Relaxed crystal structures

Ba4N2HCl (R-3m), relaxed in r2SCAN+rVV10:
{"group": "R-3m", "cell": {"a": 4.031, "c": 43.287}, "sites": [["Ba", "6c", 0, 0, 0.1126], ["Ba", "6c", 0, 0, 0.3773], ["N", "6c", 0, 0, 0.2548], ["H", "3a", 0, 0, 0], ["Cl", "3b", 0, 0, 0.5]]}

Cs2Ba2NH3 (R-3m), relaxed in r2SCAN+rVV10:
{"group": "R-3m", "cell": {"a": 4.085, "c": 43.399}, "sites": [["N", "3a", 0, 0, 0], ["H", "3b", 0, 0, 0.5], ["Ba", "6c", 0, 0, 0.3673], ["H", "6c", 0, 0, 0.2561], ["Cs", "6c", 0, 0, 0.1221]]}

RaBaNH (R-3m), relaxed in r2SCAN+rVV10:
{"group": "R-3m", "cell": {"a": 4.043, "c": 41.692}, "sites": [["Ra", "6c", 0, 0, 0.119], ["Ba", "6c", 0, 0, 0.3789], ["N", "6c", 0, 0, 0.2524], ["H", "3a", 0, 0, 0], ["H", "3b", 0, 0, 0.5]]}

Ba2NH (R-3m), relaxed in r2SCAN+rVV10:
{"group": "R-3m", "cell": {"a": 3.931, "c": 41.253}, "sites": [["Ba", "6c", 0, 0, 0.3794], ["Ba", "6c", 0, 0, 0.2137], ["N", "6c", 0, 0, 0.0831], ["H", "3a", 0, 0, 0], ["H", "3b", 0, 0, 0.5]]}

RaBaNH (R-3m), relaxed in r2SCAN+rVV10:
{"group": "R-3m", "cell": {"a": 3.984, "c": 42.062}, "sites": [["Ba", "6c", 0, 0, 0.3786], ["Ra", "6c", 0, 0, 0.2144], ["N", "6c", 0, 0, 0.0811], ["H", "3a", 0, 0, 0], ["H", "3b", 0, 0, 0.5]]}

RaSrNH (R-3m), relaxed in r2SCAN+rVV10:
{"group": "R-3m", "cell": {"a": 3.908, "c": 39.74}, "sites": [["Ra", "6c", 0, 0, 0.3823], ["Sr", "6c", 0, 0, 0.2103], ["N", "6c", 0, 0, 0.0902], ["H", "3a", 0, 0, 0], ["H", "3b", 0, 0, 0.5]]}

Ba2NH (R-3m), relaxed in r2SCAN:
{"group": "R-3m", "cell": {"a": 3.957, "c": 41.623}, "sites": [["Ba", "6c", 0, 0, 0.3799], ["Ba", "6c", 0, 0, 0.2139], ["N", "6c", 0, 0, 0.0833], ["H", "3a", 0, 0, 0], ["H", "3b", 0, 0, 0.5]]}
